Relaxed structures from a DFT study of B at the Σ3 (111)[1-10] symmetric tilt grain boundary in fcc Ir

They can include metastable forms and reference structures, such as a clean host or a free molecule. Learned potentials proposed many of the starting structures, and made any amorphous part.

A slab (BIr144), relaxed in r2SCAN with the first 12 atoms held:
145
Lattice="8.1564 -4.7091 0 8.1564 4.7091 0 0 0 37.32" pbc="T T F"
Ir 6.118 -3.532 19.77
Ir 8.836 -3.532 19.77
Ir 2.04 -1.178 19.77
Ir 4.759 -1.178 19.77
Ir 7.477 -1.178 19.77
Ir 10.196 -1.178 19.77
Ir 12.915 -1.178 19.77
Ir 3.399 1.177 19.77
Ir 6.118 1.177 19.77
Ir 8.837 1.177 19.77
Ir 11.556 1.177 19.77
Ir 7.477 3.531 19.77
B 2.039 0.392 5.231
Ir 8.781 -3.5 6.4
Ir 3.455 1.21 6.399
Ir 10.196 3.466 6.399
Ir 6.121 -3.53 6.508
Ir 4.795 -1.199 6.502
Ir 7.477 -1.182 6.508
Ir 12.915 -1.181 6.509
Ir 10.197 -1.136 6.501
Ir 6.114 1.178 6.509
Ir 8.839 1.179 6.509
Ir 11.553 1.179 6.509
Ir 7.441 3.51 6.501
Ir 10.195 -2.755 8.661
Ir 4.754 -2.743 8.673
Ir 7.471 -2.744 8.698
Ir 0.686 -0.388 8.661
Ir 3.391 -0.388 8.661
Ir 6.112 -0.391 8.673
Ir 8.838 -0.398 8.673
Ir 11.553 -0.398 8.673
Ir 14.28 -0.391 8.673
Ir 4.765 1.966 8.698
Ir 7.48 1.966 8.673
Ir 10.196 1.954 8.698
Ir 7.479 -4.315 10.877
Ir 6.108 -1.957 10.896
Ir 8.836 -1.965 10.877
Ir 11.556 -1.965 10.875
Ir 2.039 0.392 10.871
Ir 4.757 0.394 10.876
Ir 7.478 0.392 10.88
Ir 10.196 0.381 10.896
Ir 12.915 0.392 10.88
Ir 8.839 2.747 10.875
Ir 11.553 2.747 10.876
Ir 6.128 2.753 10.896
Ir 6.121 -3.534 13.109
Ir 8.839 -3.534 13.109
Ir 2.04 -1.176 13.108
Ir 4.761 -1.179 13.106
Ir 7.481 -1.179 13.109
Ir 10.197 -1.176 13.106
Ir 12.913 -1.179 13.109
Ir 3.398 1.176 13.108
Ir 6.116 1.175 13.108
Ir 8.837 1.18 13.109
Ir 11.556 1.179 13.108
Ir 7.476 3.53 13.106
Ir 4.758 -2.747 15.333
Ir 7.476 -2.747 15.331
Ir 10.195 -2.747 15.33
Ir 0.68 -0.392 15.33
Ir 3.398 -0.393 15.329
Ir 6.117 -0.393 15.333
Ir 8.836 -0.392 15.332
Ir 11.554 -0.392 15.333
Ir 14.273 -0.393 15.332
Ir 4.758 1.962 15.331
Ir 7.476 1.962 15.333
Ir 10.196 1.962 15.331
Ir 7.478 -4.317 17.541
Ir 3.398 -1.961 17.541
Ir 6.118 -1.962 17.542
Ir 8.836 -1.963 17.541
Ir 11.555 -1.963 17.541
Ir 2.039 0.392 17.548
Ir 4.757 0.393 17.541
Ir 7.477 0.392 17.54
Ir 10.196 0.392 17.542
Ir 12.915 0.392 17.54
Ir 6.117 2.747 17.542
Ir 8.837 2.748 17.541
Ir 7.474 -4.315 22.001
Ir 3.396 -1.961 22.001
Ir 6.115 -1.961 22.002
Ir 8.834 -1.961 22.001
Ir 11.553 -1.961 22.001
Ir 2.037 0.393 22.001
Ir 4.756 0.394 22.001
Ir 7.475 0.393 22.001
Ir 10.194 0.393 22.001
Ir 12.912 0.393 22.001
Ir 6.115 2.748 22.002
Ir 8.834 2.748 22.001
Ir 4.756 -2.746 24.21
Ir 7.475 -2.746 24.21
Ir 10.193 -2.746 24.21
Ir 0.678 -0.391 24.21
Ir 3.396 -0.391 24.21
Ir 6.115 -0.392 24.21
Ir 8.834 -0.391 24.21
Ir 11.553 -0.391 24.21
Ir 14.272 -0.391 24.21
Ir 4.756 1.963 24.21
Ir 7.475 1.963 24.21
Ir 10.193 1.963 24.21
Ir 6.117 -3.532 26.441
Ir 8.836 -3.532 26.441
Ir 2.038 -1.177 26.441
Ir 4.757 -1.177 26.441
Ir 7.476 -1.177 26.441
Ir 10.195 -1.177 26.441
Ir 12.914 -1.177 26.441
Ir 3.398 1.177 26.441
Ir 6.117 1.177 26.441
Ir 8.836 1.177 26.441
Ir 11.554 1.177 26.441
Ir 7.476 3.532 26.441
Ir 7.475 -4.316 28.648
Ir 3.397 -1.961 28.648
Ir 6.115 -1.961 28.648
Ir 8.834 -1.961 28.648
Ir 11.553 -1.961 28.648
Ir 2.037 0.393 28.648
Ir 4.756 0.393 28.648
Ir 7.475 0.393 28.648
Ir 10.194 0.393 28.648
Ir 12.913 0.393 28.648
Ir 6.115 2.748 28.648
Ir 8.834 2.748 28.648
Ir 4.756 -2.746 30.818
Ir 7.475 -2.746 30.818
Ir 10.194 -2.746 30.818
Ir 0.678 -0.392 30.818
Ir 3.397 -0.392 30.818
Ir 6.116 -0.392 30.818
Ir 8.835 -0.392 30.819
Ir 11.553 -0.392 30.819
Ir 14.272 -0.392 30.819
Ir 4.756 1.963 30.818
Ir 7.475 1.963 30.819
Ir 10.194 1.963 30.818

A slab (BIr144), relaxed in r2SCAN with the first 12 atoms held:
145
Lattice="8.1564 -4.7091 0 8.1564 4.7091 0 0 0 37.32" pbc="T T F"
Ir 6.118 -3.532 19.77
Ir 8.836 -3.532 19.77
Ir 2.04 -1.178 19.77
Ir 4.759 -1.178 19.77
Ir 7.477 -1.178 19.77
Ir 10.196 -1.178 19.77
Ir 12.915 -1.178 19.77
Ir 3.399 1.177 19.77
Ir 6.118 1.177 19.77
Ir 8.837 1.177 19.77
Ir 11.556 1.177 19.77
Ir 7.477 3.531 19.77
Ir 6.118 -3.532 6.502
Ir 8.837 -3.532 6.502
Ir 2.04 -1.177 6.502
Ir 4.759 -1.177 6.502
Ir 7.477 -1.177 6.502
Ir 10.196 -1.177 6.502
Ir 12.915 -1.177 6.502
Ir 3.399 1.177 6.502
Ir 6.118 1.177 6.502
Ir 8.837 1.177 6.502
Ir 11.556 1.177 6.502
Ir 7.477 3.532 6.502
Ir 4.758 -2.747 8.672
Ir 7.477 -2.747 8.672
Ir 10.196 -2.747 8.673
Ir 0.68 -0.393 8.673
Ir 3.399 -0.393 8.672
Ir 6.118 -0.393 8.672
Ir 8.837 -0.393 8.672
Ir 11.555 -0.392 8.672
Ir 14.274 -0.393 8.672
Ir 4.758 1.962 8.672
Ir 7.477 1.962 8.672
Ir 10.196 1.962 8.672
Ir 7.478 -4.317 10.88
Ir 3.4 -1.963 10.88
Ir 6.118 -1.963 10.88
Ir 8.837 -1.963 10.88
Ir 11.556 -1.963 10.88
Ir 2.04 0.392 10.88
Ir 4.759 0.392 10.88
Ir 7.478 0.392 10.88
Ir 10.197 0.392 10.88
Ir 12.915 0.392 10.88
Ir 6.118 2.747 10.88
Ir 8.837 2.747 10.88
Ir 6.119 -3.533 13.108
Ir 8.837 -3.533 13.108
Ir 2.04 -1.178 13.108
Ir 4.759 -1.178 13.108
Ir 7.478 -1.178 13.108
Ir 10.197 -1.178 13.108
Ir 12.916 -1.178 13.108
Ir 3.4 1.177 13.108
Ir 6.119 1.177 13.108
Ir 8.837 1.177 13.108
Ir 11.556 1.177 13.108
Ir 7.478 3.531 13.108
Ir 4.758 -2.747 15.332
Ir 7.477 -2.747 15.331
Ir 10.196 -2.747 15.332
Ir 0.68 -0.392 15.332
Ir 3.398 -0.392 15.331
Ir 6.118 -0.393 15.332
Ir 8.836 -0.393 15.331
Ir 11.555 -0.393 15.332
Ir 14.274 -0.392 15.331
Ir 4.758 1.962 15.332
Ir 7.477 1.962 15.332
Ir 10.196 1.962 15.332
Ir 7.477 -4.317 17.542
Ir 3.399 -1.962 17.541
Ir 6.117 -1.962 17.541
Ir 8.836 -1.963 17.542
Ir 11.555 -1.962 17.541
Ir 2.039 0.393 17.542
Ir 4.758 0.392 17.541
Ir 7.477 0.392 17.541
Ir 10.196 0.392 17.541
Ir 12.915 0.392 17.541
Ir 6.118 2.747 17.541
Ir 8.836 2.747 17.541
Ir 7.474 -4.316 22
Ir 3.396 -1.961 22.002
Ir 6.113 -1.96 22.003
Ir 8.833 -1.96 22
Ir 11.553 -1.96 22.002
Ir 2.037 0.394 22
Ir 4.756 0.394 22.002
Ir 7.474 0.394 22.002
Ir 10.193 0.394 22.002
Ir 12.911 0.394 22.002
Ir 6.114 2.748 22.002
Ir 8.833 2.747 22.002
Ir 7.473 -2.745 24.206
Ir 10.194 -2.745 24.207
Ir 3.399 -0.393 24.21
Ir 6.116 -0.391 24.214
Ir 8.834 -0.387 24.209
Ir 11.551 -0.391 24.214
Ir 14.268 -0.393 24.209
Ir 4.754 1.962 24.214
Ir 7.473 1.965 24.214
Ir 10.194 1.965 24.214
Ir 12.912 1.962 24.214
Ir 8.833 4.316 24.207
Ir 6.109 -3.525 26.434
Ir 8.835 -3.531 26.417
Ir 7.466 -1.174 26.434
Ir 10.204 -1.173 26.434
Ir 3.404 1.185 26.434
Ir 6.116 1.178 26.447
Ir 11.553 1.178 26.447
Ir 7.477 3.522 26.434
Ir 10.192 3.522 26.434
Ir 4.76 -1.179 26.454
Ir 12.91 -1.179 26.455
Ir 8.835 1.181 26.455
Ir 8.833 -1.895 28.594
Ir 2.094 0.36 28.592
Ir 15.573 0.36 28.594
Ir 6.111 -1.959 28.665
Ir 11.558 -1.958 28.663
Ir 4.75 0.399 28.666
Ir 7.471 0.386 28.666
Ir 10.195 0.385 28.667
Ir 12.916 0.4 28.666
Ir 6.123 2.75 28.667
Ir 8.834 2.742 28.663
Ir 11.545 2.75 28.666
B 8.836 -3.533 29.927
Ir 3.4 -0.394 30.849
Ir 6.12 -0.367 30.835
Ir 8.834 -0.388 30.848
Ir 11.547 -0.366 30.836
Ir 14.268 -0.394 30.848
Ir 4.774 1.945 30.835
Ir 12.893 1.947 30.835
Ir 7.45 1.955 30.836
Ir 10.218 1.956 30.835
Ir 7.346 -2.672 31.021
Ir 10.324 -2.669 31.021
Ir 8.832 4.166 31.022
